Relaxed structures from a DFT study of OH on Se's site in free-standing monolayer 1T-ZrSe2

They can include metastable forms and reference structures, such as a clean host or a free molecule. Learned potentials proposed many of the starting structures, and made any amorphous part.

A slab (HOSe71Zr36, charge -1), relaxed in rev-vdW-DF2:
109
Lattice="22.6628 0 0 -11.3314 19.6266 0 0 0 19" pbc="T T F"
Se 0.003 4.438 7.757
Se 1.94 1.145 7.886
Se 20.726 1.145 7.884
Se 11.332 10.904 7.933
Se 9.438 14.18 7.925
Se 13.226 14.181 7.925
Se -7.53 17.459 7.949
Se 7.533 17.459 7.947
Se 11.333 17.478 7.885
Se 5.686 1.104 7.995
Se 9.441 1.076 8.025
Se 13.222 1.076 8.023
Se 16.977 1.103 7.991
Se 3.682 4.316 8.02
Se 7.532 4.342 7.99
Se 11.331 4.335 7.988
Se 15.132 4.341 7.986
Se 18.983 4.316 8.016
Se -1.826 7.597 8.048
Se 5.672 7.635 7.959
Se 9.442 7.622 7.953
Se 13.22 7.622 7.952
Se 16.992 7.635 7.955
Se -3.739 10.895 8.01
Se 3.742 10.895 8.012
Se 7.543 10.91 7.952
Se 15.121 10.911 7.95
Se -5.638 14.184 7.985
Se -1.868 14.172 8.038
Se 1.869 14.171 8.038
Se 5.639 14.183 7.985
Se 0.001 17.444 8.041
Se -3.76 17.455 8.022
Se 3.761 17.454 8.021
Se 1.828 7.596 8.051
Se 0.001 10.886 8.053
Zr 0.002 0.117 9.445
Zr 3.73 0.038 9.506
Zr 18.934 0.042 9.502
Zr -3.765 6.52 9.499
Zr 3.77 6.521 9.503
Zr 7.547 6.53 9.548
Zr 11.333 6.537 9.533
Zr 15.118 6.532 9.545
Zr -5.65 9.808 9.547
Zr 9.44 9.813 9.518
Zr 13.224 9.815 9.516
Zr -7.547 13.092 9.525
Zr 7.549 13.093 9.526
Zr 11.331 13.097 9.505
Zr -9.457 16.382 9.474
Zr 9.456 16.385 9.473
Zr 7.531 0.01 9.622
Zr 11.333 -0.001 9.618
Zr 15.135 0.011 9.619
Zr 5.596 3.283 9.573
Zr 9.426 3.265 9.58
Zr 13.235 3.265 9.579
Zr 17.065 3.285 9.568
Zr -1.865 9.742 9.633
Zr 1.866 9.742 9.635
Zr 5.652 9.809 9.551
Zr -3.765 13.064 9.587
Zr 0.001 13.054 9.644
Zr 3.767 13.065 9.588
Zr -5.672 16.367 9.575
Zr -1.893 16.351 9.623
Zr 1.895 16.351 9.623
Zr 5.673 16.368 9.573
Zr -1.631 3.273 9.657
Zr 1.632 3.273 9.66
Zr 0.002 6.297 9.711
O 0 2.046 10.219
H 0 4.345 10.288
Se 3.67 2.187 11.133
Se 18.994 2.187 11.129
Se 5.682 5.455 11.137
Se 9.448 5.465 11.135
Se 13.218 5.466 11.134
Se 16.982 5.454 11.133
Se -3.813 8.704 11.15
Se 7.569 8.729 11.116
Se 11.333 8.733 11.104
Se 15.097 8.728 11.113
Se -5.691 11.994 11.136
Se 5.693 11.995 11.138
Se 9.455 12.004 11.096
Se 13.21 12.002 11.095
Se -7.598 15.28 11.104
Se 7.599 15.281 11.103
Se 11.332 15.289 11.073
Se -9.507 18.578 11.064
Se -5.719 18.55 11.144
Se 5.72 18.552 11.141
Se 9.506 18.577 11.063
Se 7.527 2.202 11.168
Se 11.333 2.201 11.171
Se 15.138 2.203 11.164
Se -2.047 5.465 11.24
Se 2.046 5.465 11.243
Se 0 8.662 11.212
Se 3.814 8.705 11.153
Se -1.906 11.98 11.196
Se 1.907 11.98 11.197
Se -3.802 15.263 11.172
Se 0.001 15.264 11.203
Se 3.805 15.264 11.171
Se -1.897 18.542 11.195
Se 1.899 18.542 11.194
